Relaxed structures: I4/mmm In(110) on I4/m Nb4N5(100)

8 cells of In(110) on 3 of Nb4N5(100), with [1-11] along [010]; the film is strained by +3.4% and −3.5% in the plane and +0.7% along its normal. The learned potential PET-MAD placed the film on the substrate, for up to three pairs of terminations. DFT then relaxed up to 6 Å on each side of the interface, with the rest of the substrate held and the rest of the film rigid, and the same atoms of each slab alone.

The interface (In40N60Nb48), relaxed in r2SCAN+rVV10:
148
Lattice="0 6.8657 0 -12.8255 0 0 0 0 38.4" pbc="T T F"
N -12.82 0.243 6.925
N -8.545 0.243 6.925
N -4.27 0.243 6.925
N -10.686 2.215 7.54
N -6.411 2.215 7.54
N -2.136 2.215 7.54
Nb -12.824 2.068 7.647
Nb -8.549 2.068 7.647
Nb -4.274 2.068 7.647
N -12.82 4.16 7.953
N -8.545 4.16 7.953
N -4.27 4.16 7.953
Nb -10.685 4.11 8.4
Nb -6.41 4.11 8.4
Nb -2.135 4.11 8.4
Nb -12.822 6.165 8.489
Nb -8.547 6.165 8.489
Nb -4.272 6.165 8.489
N -10.685 6.191 8.876
N -6.41 6.191 8.876
N -2.135 6.191 8.876
N -12.822 1.345 9.501
N -8.547 1.345 9.501
N -4.272 1.345 9.501
Nb -10.685 1.403 9.556
Nb -6.41 1.403 9.556
Nb -2.135 1.403 9.556
N -10.688 3.462 10.195
N -6.412 3.462 10.195
N -2.137 3.462 10.195
N -8.55 5.558 10.853
N -4.275 5.558 10.853
N 0 5.558 10.853
Nb -10.686 5.507 10.992
Nb -6.411 5.507 10.992
Nb -2.135 5.507 10.992
N -10.688 0.639 11.662
N -6.413 0.639 11.662
N -2.138 0.639 11.662
Nb -8.55 0.711 11.667
Nb -4.275 0.711 11.667
Nb 0.001 0.711 11.667
Nb -10.688 2.712 12.159
Nb -6.413 2.712 12.159
Nb -2.138 2.712 12.159
N -8.55 2.798 12.319
N -4.275 2.798 12.319
N 0 2.798 12.319
Nb -8.55 4.917 12.922
Nb -4.275 4.917 12.922
Nb 0 4.917 12.922
N -10.688 4.756 13.008
N -6.413 4.756 13.008
N -2.138 4.756 13.008
N -8.55 0 13.643
N -4.275 0 13.643
N 0 0 13.643
N -10.688 2.109 14.278
N -6.413 2.109 14.278
N -2.138 2.109 14.278
Nb -8.55 1.949 14.364
Nb -4.275 1.949 14.364
Nb 0 1.949 14.364
N -8.552 4.06 15.002
N -4.271 4.057 15.004
N -0.002 4.056 15.007
Nb -2.135 4.149 15.144
Nb -10.693 4.157 15.135
Nb -6.409 4.157 15.116
Nb -12.823 6.141 15.588
Nb -8.541 6.146 15.59
Nb -4.285 6.139 15.598
N -10.68 6.244 15.703
N -6.419 6.246 15.696
N -2.14 6.237 15.725
N -8.551 1.292 16.419
N -4.271 1.286 16.427
N -0.002 1.288 16.419
Nb -10.691 1.417 16.368
Nb -6.414 1.45 16.374
Nb -2.133 1.434 16.388
N -10.688 3.436 17.081
N -6.419 3.434 17.07
N -2.132 3.451 17.093
Nb -10.72 5.423 17.797
Nb -6.394 5.398 17.776
Nb -2.13 5.436 17.836
N -8.553 5.581 17.784
N -4.263 5.561 17.766
N -0.012 5.579 17.785
N -6.412 0.64 18.436
N -10.671 0.635 18.468
N -2.144 0.64 18.488
Nb -12.818 0.823 18.495
Nb -8.542 0.833 18.493
Nb -4.284 0.823 18.498
Nb -10.707 2.76 18.956
Nb -6.4 2.765 18.982
Nb -2.127 2.753 18.981
N -4.262 2.711 19.237
N -8.56 2.714 19.268
N 0.001 2.727 19.283
Nb -12.759 4.703 19.71
Nb -8.551 4.692 19.668
Nb -4.361 4.699 19.666
N -10.66 4.721 19.826
N -2.137 4.718 19.837
N -6.449 4.765 19.81
In -7.993 0.222 21.483
In -12.646 0.271 21.498
In -4.923 6.859 21.567
In -5.832 2.921 22.128
In -2.451 1.605 22.156
In -2.578 4.727 22.188
In -10.314 1.711 22.549
In -12.066 4.298 22.655
In -8.932 4.401 22.685
In -0.991 6.441 24.413
In -7.218 6.514 24.381
In -4.122 6.368 24.515
In -0.854 2.818 24.624
In -4.079 2.922 24.572
In -10.575 6.344 24.565
In -7.44 2.847 24.701
In -12.134 1.21 26.862
In -8.927 1.21 26.862
In -5.721 1.21 26.862
In -2.515 1.21 26.862
In -12.134 4.643 26.862
In -8.927 4.643 26.862
In -5.721 4.643 26.862
In -2.515 4.643 26.862
In -10.53 2.921 29.212
In -7.323 2.921 29.212
In -4.117 2.921 29.212
In -0.91 2.921 29.212
In -10.53 6.354 29.212
In -7.323 6.354 29.212
In -4.117 6.354 29.212
In -0.91 6.354 29.212
In -12.133 1.209 31.564
In -8.926 1.209 31.564
In -5.72 1.209 31.564
In -2.513 1.209 31.564
In -12.133 4.641 31.564
In -8.926 4.641 31.564
In -5.72 4.641 31.564
In -2.513 4.641 31.564

The strained slab of I4/mmm In(110) alone (In40), relaxed in r2SCAN+rVV10:
40
Lattice="0 6.8657 0 -12.8255 0 0 0 0 22.4" pbc="T T F"
In -12.213 1.026 6.457
In -9.008 1.029 6.458
In -5.8 1.022 6.459
In -2.594 1.007 6.459
In -12.218 4.448 6.457
In -9.012 4.451 6.455
In -5.804 4.461 6.458
In -2.598 4.455 6.458
In -10.599 2.74 8.795
In -7.391 2.746 8.791
In -4.186 2.737 8.785
In -0.982 2.735 8.789
In -10.6 6.171 8.785
In -7.395 6.176 8.788
In -4.187 6.168 8.795
In -0.977 6.168 8.791
In -12.157 1.04 11.195
In -8.951 1.04 11.195
In -5.745 1.04 11.195
In -2.538 1.04 11.195
In -12.157 4.473 11.195
In -8.951 4.473 11.195
In -5.745 4.473 11.195
In -2.538 4.473 11.195
In -10.553 2.751 13.545
In -7.347 2.751 13.545
In -4.14 2.751 13.545
In -0.934 2.751 13.545
In -10.553 6.184 13.545
In -7.347 6.184 13.545
In -4.14 6.184 13.545
In -0.934 6.184 13.545
In -12.156 1.039 15.897
In -8.95 1.039 15.897
In -5.743 1.039 15.897
In -2.537 1.039 15.897
In -12.156 4.472 15.897
In -8.95 4.472 15.897
In -5.743 4.472 15.897
In -2.537 4.472 15.897

The interface (In40N60Nb48), relaxed in r2SCAN+rVV10:
148
Lattice="0 6.8657 0 -12.8255 0 0 0 0 38.4" pbc="T T F"
N -10.688 6.238 6.935
N -6.413 6.238 6.935
N -2.137 6.238 6.935
Nb -12.823 6.29 7.146
Nb -8.548 6.29 7.146
Nb -4.272 6.29 7.146
N -8.551 1.339 7.603
N -4.276 1.339 7.603
N -0.001 1.339 7.603
Nb -10.692 1.422 7.809
Nb -6.417 1.422 7.809
Nb -2.141 1.422 7.809
N -10.688 3.395 8.28
N -6.413 3.395 8.28
N -2.137 3.395 8.28
Nb -10.688 5.21 8.877
Nb -6.413 5.21 8.877
Nb -2.138 5.21 8.877
N -8.55 5.497 8.947
N -4.274 5.497 8.947
N 0.001 5.497 8.947
N -10.688 0.629 9.664
N -6.413 0.629 9.664
N -2.138 0.629 9.664
Nb -8.549 0.752 9.776
Nb -4.274 0.752 9.776
Nb 0.001 0.752 9.776
Nb -10.685 2.722 10.346
Nb -6.41 2.722 10.346
Nb -2.135 2.722 10.346
N -8.549 2.795 10.45
N -4.274 2.795 10.45
N 0.001 2.795 10.45
N -10.687 4.788 11.043
N -6.412 4.788 11.043
N -2.137 4.788 11.043
Nb -8.551 4.924 11.023
Nb -4.276 4.924 11.023
Nb -0.001 4.924 11.023
N -8.553 0.005 11.762
N -4.278 0.005 11.762
N -0.003 0.005 11.762
N -10.688 2.109 12.385
N -6.413 2.109 12.385
N -2.138 2.109 12.385
Nb -8.55 1.949 12.471
Nb -4.275 1.949 12.471
Nb 0 1.949 12.471
N -8.55 4.068 13.073
N -4.275 4.068 13.073
N 0 4.068 13.073
Nb -10.688 4.154 13.234
Nb -6.413 4.154 13.234
Nb -2.138 4.154 13.234
Nb -8.55 6.145 13.699
Nb -4.275 6.145 13.699
Nb 0 6.145 13.699
N -10.688 6.231 13.859
N -6.413 6.231 13.859
N -2.138 6.231 13.859
N -8.55 1.323 14.547
N -4.275 1.323 14.547
N 0 1.323 14.547
Nb -10.688 1.484 14.462
Nb -6.413 1.484 14.462
Nb -2.138 1.484 14.462
N -10.686 3.44 15.171
N -6.415 3.44 15.171
N -2.138 3.429 15.182
N -8.55 5.518 15.834
N -4.27 5.533 15.848
N -0.005 5.533 15.848
Nb -10.696 5.431 15.915
Nb -6.404 5.431 15.915
Nb -2.138 5.404 15.911
N -10.693 0.66 16.506
N -6.408 0.66 16.506
N -2.138 0.662 16.501
Nb -8.55 0.697 16.682
Nb -4.27 0.716 16.713
Nb -0.006 0.716 16.713
Nb -10.715 2.694 17.128
Nb -6.386 2.694 17.128
Nb -2.137 2.675 17.2
N -12.813 2.839 17.296
N -8.55 2.797 17.335
N -4.288 2.839 17.296
N -10.688 4.778 17.975
N -6.413 4.778 17.975
N -2.138 4.751 18.032
Nb -8.55 5.043 17.981
Nb -12.818 5.082 17.981
Nb -4.283 5.083 17.982
N -4.274 0 18.729
N -0.001 0 18.729
N -8.55 6.83 18.701
Nb -8.55 1.867 19.195
Nb -4.159 2.019 19.259
N -2.138 1.968 19.334
Nb -0.116 2.019 19.259
N -10.644 2.147 19.272
N -6.457 2.147 19.272
Nb -10.654 4.023 19.858
Nb -6.446 4.023 19.858
Nb -2.138 4.029 19.927
N -8.55 4.064 19.926
N -12.754 4.118 19.959
N -4.346 4.119 19.959
In -4.133 6.223 21.141
In -0.144 6.224 21.139
In -10.085 5.953 22.22
In -7.02 5.954 22.216
In -3.702 2.208 22.394
In -0.567 2.208 22.394
In -6.954 2.348 22.453
In -10.143 2.353 22.455
In -2.136 4.864 23.127
In -11.928 4.2 24.403
In -5.169 4.2 24.399
In -11.778 0.538 24.517
In -5.319 0.537 24.517
In -8.546 4.2 24.518
In -2.136 0.633 24.559
In -8.549 0.676 24.662
In -10.151 2.345 26.859
In -6.945 2.345 26.859
In -3.738 2.345 26.859
In -0.532 2.345 26.859
In -10.151 5.778 26.859
In -6.945 5.778 26.859
In -3.738 5.778 26.859
In -0.532 5.778 26.859
In -11.753 0.624 29.21
In -8.547 0.624 29.21
In -5.34 0.624 29.21
In -2.134 0.624 29.21
In -11.753 4.056 29.21
In -8.547 4.056 29.21
In -5.34 4.056 29.21
In -2.134 4.056 29.21
In -10.15 2.344 31.561
In -6.943 2.344 31.561
In -3.737 2.344 31.561
In -0.531 2.344 31.561
In -10.15 5.777 31.561
In -6.943 5.777 31.561
In -3.737 5.777 31.561
In -0.531 5.777 31.561

The interface (In40N60Nb48), relaxed in r2SCAN+rVV10:
148
Lattice="0 6.8657 0 -12.8255 0 0 0 0 38.4" pbc="T T F"
N -10.683 2.17 7.106
N -6.408 2.17 7.106
N -2.133 2.17 7.106
Nb -12.82 2.217 7.329
Nb -8.544 2.217 7.329
Nb -4.269 2.217 7.329
N -12.82 4.155 7.713
N -8.545 4.155 7.713
N -4.269 4.155 7.713
Nb -10.684 4.077 8.064
Nb -6.409 4.077 8.064
Nb -2.133 4.077 8.064
N -10.684 6.172 8.41
N -6.408 6.172 8.41
N -2.133 6.172 8.41
Nb -12.821 6.048 8.621
Nb -8.546 6.048 8.621
Nb -4.271 6.048 8.621
Nb -10.684 1.344 9.16
Nb -6.409 1.344 9.16
Nb -2.134 1.344 9.16
N -12.82 1.389 9.151
N -8.545 1.389 9.151
N -4.269 1.389 9.151
N -10.686 3.418 9.875
N -6.411 3.418 9.875
N -2.136 3.418 9.875
N -12.823 5.466 10.515
N -8.548 5.466 10.515
N -4.272 5.466 10.515
Nb -10.685 5.496 10.62
Nb -6.41 5.496 10.62
Nb -2.135 5.496 10.62
N -10.687 0.649 11.277
N -6.412 0.649 11.277
N -2.137 0.649 11.277
Nb -8.55 0.708 11.296
Nb -4.274 0.708 11.296
Nb 0.001 0.708 11.296
Nb -10.685 2.699 11.831
Nb -6.41 2.699 11.831
Nb -2.135 2.699 11.831
N -8.549 2.772 11.975
N -4.274 2.772 11.975
N 0.001 2.772 11.975
Nb -8.55 4.917 12.569
Nb -4.275 4.917 12.569
Nb 0 4.917 12.569
N -10.688 4.756 12.655
N -6.413 4.756 12.655
N -2.138 4.756 12.655
N -8.55 0 13.29
N -4.275 0 13.29
N 0 0 13.29
N -10.688 2.109 13.925
N -6.413 2.109 13.925
N -2.138 2.109 13.925
Nb -8.55 1.949 14.011
Nb -4.275 1.949 14.011
Nb 0 1.949 14.011
N -8.55 4.068 14.613
N -4.275 4.068 14.613
N 0 4.068 14.613
Nb -10.689 4.17 14.792
Nb -6.412 4.17 14.79
Nb -2.137 4.169 14.794
Nb -0.002 6.148 15.243
Nb -8.55 6.15 15.247
Nb -4.28 6.15 15.246
N -10.688 6.228 15.341
N -2.142 6.228 15.347
N -6.415 6.226 15.365
Nb -10.692 1.386 15.965
Nb -6.412 1.407 15.987
Nb -2.134 1.389 15.969
N -8.551 1.294 16.095
N -4.275 1.293 16.099
N -0.001 1.291 16.087
N -10.692 3.428 16.724
N -6.415 3.421 16.727
N -2.135 3.427 16.728
N -8.548 5.548 17.428
N -4.28 5.546 17.431
N -0.004 5.549 17.425
Nb -6.41 5.414 17.469
Nb -10.694 5.466 17.463
Nb -2.136 5.46 17.47
N -10.691 0.666 18.075
N -6.414 0.66 18.073
N -2.141 0.664 18.082
Nb -8.553 0.746 18.337
Nb -4.278 0.748 18.34
Nb -0.003 0.726 18.379
Nb -10.683 2.775 18.562
Nb -6.417 2.78 18.608
Nb -2.145 2.774 18.572
N -8.556 2.74 18.868
N -4.277 2.736 18.862
N -0.001 2.729 18.88
Nb -12.821 4.756 19.387
Nb -8.586 4.763 19.372
Nb -4.253 4.755 19.376
N -10.698 4.69 19.475
N -6.42 4.707 19.525
N -2.128 4.694 19.482
N -12.82 6.7 20.012
N -8.503 6.726 20.039
N -4.339 6.723 20.053
In -6.387 0.203 21.276
In -2.975 0.385 21.82
In -9.702 0.501 21.886
In -6.317 3.418 21.929
In -12.749 0.45 22.139
In -3.13 3.557 22.097
In -12.747 3.604 22.243
In -9.499 3.635 22.184
In -7.727 5.801 23.874
In -4.788 1.547 24.133
In -4.693 5.234 24.227
In -11.031 5.555 24.281
In -1.505 5.592 24.268
In -7.878 2.117 24.405
In -11.138 2.174 24.521
In -1.623 2.191 24.512
In -12.798 0.41 26.763
In -9.592 0.41 26.763
In -6.386 0.41 26.763
In -3.179 0.41 26.763
In -12.798 3.842 26.763
In -9.592 3.842 26.763
In -6.386 3.842 26.763
In -3.179 3.842 26.763
In -11.194 2.121 29.113
In -7.988 2.121 29.113
In -4.781 2.121 29.113
In -1.575 2.121 29.113
In -11.194 5.554 29.113
In -7.988 5.554 29.113
In -4.781 5.554 29.113
In -1.575 5.554 29.113
In -12.797 0.408 31.465
In -9.591 0.408 31.465
In -6.384 0.408 31.465
In -3.178 0.408 31.465
In -12.797 3.841 31.465
In -9.591 3.841 31.465
In -6.384 3.841 31.465
In -3.178 3.841 31.465
